Relaxed crystal structures

Cs2PdAuBr6 (I4/mmm), relaxed in r2SCAN+rVV10:
{"group": "I4/mmm", "cell": {"a": 7.426, "c": 10.96}, "sites": [["Cs", "4d", 0, 0.5, 0.25], ["Pd", "2a", 0, 0, 0], ["Au", "2b", 0, 0, 0.5], ["Br", "4e", 0, 0, 0.2281], ["Br", "8h", 0.2518, 0.2518, 0]]}

Cs2HgPtBr6 (I4/mmm), relaxed in r2SCAN+rVV10:
{"group": "I4/mmm", "cell": {"a": 7.817, "c": 11.005}, "sites": [["Cs", "4d", 0, 0.5, 0.25], ["Hg", "2a", 0, 0, 0], ["Pt", "2b", 0, 0, 0.5], ["Br", "4e", 0, 0, 0.2273], ["Br", "8h", 0.2779, 0.2779, 0]]}

Rb2LiDyBr6 (Fm-3m), relaxed in r2SCAN+rVV10:
{"group": "Fm-3m", "cell": {"a": 10.848}, "sites": [["Rb", "8c", 0.25, 0.25, 0.25], ["Li", "4a", 0, 0, 0], ["Dy", "4b", 0.5, 0.5, 0.5], ["Br", "24e", 0.246, 0, 0]]}

Rb2HgPdBr6 (I4/mmm), relaxed in r2SCAN+rVV10:
{"group": "I4/mmm", "cell": {"a": 7.708, "c": 10.863}, "sites": [["Rb", "4d", 0, 0.5, 0.25], ["Hg", "2a", 0, 0, 0], ["Pd", "2b", 0, 0, 0.5], ["Br", "4e", 0, 0, 0.2307], ["Br", "8h", 0.274, 0.274, 0]]}
